Relaxed surfaces of HgNa4P2 (R-3m)

Miller indices refer to the conventional cell with roughly a = 5.0 Å, c = 26.2 Å. A slab's termination, or an adsorbate's site, needn't be the most stable one. Unless it was free, the lattice is the bulk crystal's, which may come from another functional.

A (0001) slab (2 Hg, 8 Na and 4 P atoms), relaxed in r2SCAN+rVV10:
14
Lattice="4.9502 0 0 -2.4751 4.287 0 0 0 29.7491" pbc="T T F"
Na 0 0 7.546
P 0 2.858 8.232
Na 2.475 1.429 8.957
Hg 0 2.858 10.626
Na 0 0 12.392
P 0 2.858 13.014
Na 2.475 1.429 13.862
Na 0 2.858 15.887
P 2.475 1.429 16.735
Na 0 0 17.357
Hg 2.475 1.429 19.123
Na 0 2.858 20.792
P 2.475 1.429 21.517
Na 0 0 22.203

A (10-11) slab (4 Hg, 16 Na and 8 P atoms), relaxed in r2SCAN+rVV10:
28
Lattice="4.9502 0 0 -2.4751 8.6004 0 0 0 30.9006" pbc="T T F"
Na 2.478 1.704 7.464
Na 0 5.241 8.313
P 0.004 2.386 8.652
Hg 0 0.014 9.032
P 2.474 6.285 9.505
Na 2.478 3.483 10.013
Na -0.001 7.18 10.825
Na 0.002 2.165 11.602
Na 2.474 5.924 12.465
P 2.478 3.067 12.915
Hg 2.475 0.722 13.344
P -0.003 6.975 13.76
Na 0.002 4.132 14.182
Na 2.473 7.825 15.058
Na 2.477 2.912 15.843
Na -0.002 6.605 16.718
P 0.003 3.762 17.141
Hg 0 1.415 17.556
P 2.472 7.67 17.986
Na 2.476 4.813 18.435
Na -0.002 8.572 19.299
Na 0.001 3.557 20.076
Na 2.473 7.254 20.887
P 2.477 4.452 21.396
Hg 2.475 2.123 21.868
P -0.004 8.352 22.249
Na 0 5.496 22.587
Na -0.003 0.433 23.437

A (1 0 -1 10) slab (5 Hg, 20 Na and 10 P atoms), relaxed in r2SCAN+rVV10:
35
Lattice="4.9502 0 0 0 16.6172 0 0 0 28.0324" pbc="T T F"
Na 0 5.383 7.232
P 2.475 6.768 7.553
Na 0 8.388 7.758
Hg 2.475 5.556 9.618
Na 2.475 8.732 9.764
P 0 10.355 9.89
Na 2.475 11.915 9.949
Na 0 2.949 11.675
P 2.475 4.467 11.736
Na 0 6.03 11.925
Na 0 12.484 11.871
P 2.475 14.07 11.908
Hg 0 9.247 12.005
Na 0 15.591 11.999
Na 2.475 16.279 13.841
P 0 1.169 13.937
Na 2.475 6.383 13.971
Hg 2.475 12.931 14.016
Na 2.475 2.861 14.061
P 0 8.075 14.095
Na 2.475 9.582 14.191
Na 0 10.27 16.034
Hg 0 16.614 16.027
Na 0 3.214 16.108
P 2.475 11.791 16.125
Na 0 13.377 16.161
P 2.475 4.777 16.296
Na 0 6.295 16.357
Na 2.475 13.946 18.083
P 0 15.506 18.143
Na 2.475 0.512 18.268
Hg 2.475 3.688 18.415
Na 0 0.856 20.274
P 2.475 2.476 20.479
Na 0 3.861 20.8
